Relaxed point defects in La3Mg2Sb3O14 (R-3m)

Each is one defect in a periodic cell, named by the atoms that it adds and removes. Nearby atoms may have rearranged, and its site needn't be the most stable one. Unless it was free, the lattice is the bulk crystal's, which may come from another functional.

One interstitial H atom (HLa12Mg8O56Sb12, charge -1), loosely relaxed in r2SCAN:
89
Lattice="0 8.657 5.9152 7.4972 -4.3285 5.9152 7.4972 4.3285 -5.9152" pbc="T T T"
O 7.436 4.294 -3.928
La 7.516 2.131 -2.904
Mg 3.749 2.163 -2.945
La 5.6 5.444 -2.906
O 5.334 3.079 -1.919
O 9.651 3.093 -1.922
O 7.504 6.808 -1.921
O 7.502 2.671 -0.393
O 6.058 5.163 -0.389
O 9.043 5.22 -0.381
Sb 3.753 0.005 -0.005
Sb 11.244 0.016 0.021
Sb 1.881 3.244 -0.007
Sb 5.62 3.243 -0.005
Sb 9.369 3.26 0
Sb 7.508 6.48 0.001
Sb 5.637 9.729 0.021
O 2.293 1.322 0.382
O 5.214 1.319 0.382
O 9.72 1.294 0.363
O 12.775 1.29 0.361
O 11.247 3.82 0.366
O 3.75 3.852 0.382
O 5.981 7.769 0.363
O 8.939 7.824 0.361
O 7.507 10.415 0.363
O 11.244 6.493 1.689
O 3.749 -0.338 1.91
O 11.246 -0.291 1.94
O 1.584 3.413 1.909
O 5.914 3.414 1.911
O 9.087 3.425 1.916
O 13.405 3.423 1.917
O 7.51 6.158 1.917
O 5.374 9.881 1.941
O 9.667 9.896 1.917
O 7.553 -0.037 1.99
O 3.746 6.559 1.987
La 1.849 1.064 2.885
La 5.647 1.066 2.895
La 3.75 4.361 2.89
La 11.244 4.45 2.937
La 9.478 7.511 2.942
La 13.015 7.513 2.936
Mg 3.749 -2.152 2.961
La 7.476 -2.203 3.011
La 9.392 1.117 3.004
Mg 0.012 4.32 2.961
Mg 7.486 4.321 2.961
La 1.833 7.574 3.008
La 5.659 7.57 3.007
O 3.744 2.166 3.806
H 11.247 6.49 3.937
O 5.344 -1.24 3.995
O 9.659 -1.249 3.994
O 11.246 2.255 3.982
O 7.494 2.48 3.993
O 1.601 5.246 3.995
O 5.896 5.246 3.994
O 9.049 5.223 4.036
O 13.444 5.222 4.036
O 7.574 8.608 3.984
O 3.751 8.988 3.996
O 11.246 9.028 4.035
O 7.496 -1.664 5.525
O 8.941 0.836 5.526
O 5.964 0.884 5.53
O 3.749 4.714 5.534
O 2.313 7.319 5.523
O 5.198 7.323 5.529
Mg 3.708 2.176 5.738
O 11.246 4.705 5.668
O 9.699 7.383 5.669
O 12.789 7.382 5.667
Sb 5.628 -1.069 5.916
Sb 7.488 2.153 5.915
Mg 11.242 2.588 5.945
Sb 1.889 5.407 5.916
Sb 5.61 5.405 5.916
Sb 9.358 5.4 5.936
Mg 7.852 8.42 5.948
Mg 14.612 8.442 5.948
O 9.015 3.441 6.279
O 6.064 3.499 6.281
O 7.489 6.089 6.277
O 7.485 1.827 7.832
O 5.326 5.566 7.832
O 9.623 5.555 7.856
O 7.417 4.28 9.901

One interstitial H atom (HLa12Mg8O56Sb12, atomic moments summing to 0.6 μB), loosely relaxed in r2SCAN:
89
Lattice="0 8.657 5.9152 7.4972 -4.3285 5.9152 7.4972 4.3285 -5.9152" pbc="T T T"
O 7.438 4.293 -3.934
Mg 3.749 2.163 -2.95
La 7.502 2.147 -2.903
La 5.61 5.421 -2.905
O 5.332 3.077 -1.919
O 9.654 3.091 -1.923
O 7.505 6.811 -1.922
O 7.499 2.676 -0.398
O 6.058 5.159 -0.393
O 9.056 5.227 -0.352
Sb 3.754 0.01 -0.002
Sb 11.245 0.029 0.012
Sb 1.885 3.241 -0.003
Sb 5.616 3.24 -0.002
Sb 9.363 3.256 -0.007
Sb 7.501 6.475 -0.006
Sb 5.648 9.724 0.011
O 9.713 1.284 0.344
O 12.782 1.281 0.342
O 5.972 7.769 0.344
O 7.503 10.423 0.343
O 2.293 1.32 0.384
O 5.215 1.319 0.386
O 3.751 3.85 0.386
O 11.248 3.811 0.377
O 8.941 7.823 0.368
O 3.75 -0.336 1.912
O 11.246 -0.297 1.925
O 1.586 3.412 1.911
O 5.913 3.413 1.914
O 9.091 3.407 1.914
O 13.402 3.405 1.916
O 7.497 6.17 1.915
O 11.239 6.495 1.866
O 5.368 9.886 1.924
O 9.651 9.9 1.915
O 7.547 -0.036 1.983
O 3.746 6.556 1.979
La 1.865 1.073 2.895
La 5.632 1.075 2.911
La 3.749 4.342 2.9
La 11.246 4.335 2.89
La 9.375 7.573 2.9
Mg 3.75 -2.156 2.953
La 7.492 -2.18 3.012
La 9.377 1.09 3.005
Mg 0.01 4.322 2.952
Mg 7.489 4.323 2.953
La 1.858 7.579 3.009
La 5.633 7.576 3.006
O 3.742 2.167 3.876
O 9.663 -1.251 3.994
O 5.342 -1.242 3.995
O 11.243 2.234 3.974
O 7.494 2.485 3.994
O 1.599 5.244 3.995
O 5.898 5.246 3.993
O 9.099 5.253 4.007
O 13.393 5.252 4.005
O 7.554 8.618 3.979
O 3.752 8.992 3.994
O 11.246 8.969 4.005
H 11.247 6.491 4.187
O 7.5 -1.666 5.522
O 8.943 0.831 5.522
O 2.318 7.321 5.519
O 5.194 7.324 5.523
O 5.959 0.888 5.556
O 3.75 4.699 5.561
O 11.247 4.739 5.607
O 9.728 7.367 5.609
O 12.761 7.367 5.607
Mg 3.671 2.185 5.835
Sb 5.638 -1.072 5.91
Sb 7.496 2.146 5.909
Mg 11.237 2.576 5.937
Sb 1.892 5.415 5.909
Sb 5.61 5.413 5.909
Sb 9.348 5.394 5.928
Mg 7.838 8.424 5.942
Mg 14.624 8.452 5.94
O 9.029 3.438 6.258
O 6.079 3.507 6.294
O 7.494 6.101 6.257
O 7.501 1.839 7.83
O 5.344 5.573 7.829
O 9.628 5.558 7.84
La 5.618 3.241 8.801
O 7.433 4.29 9.893
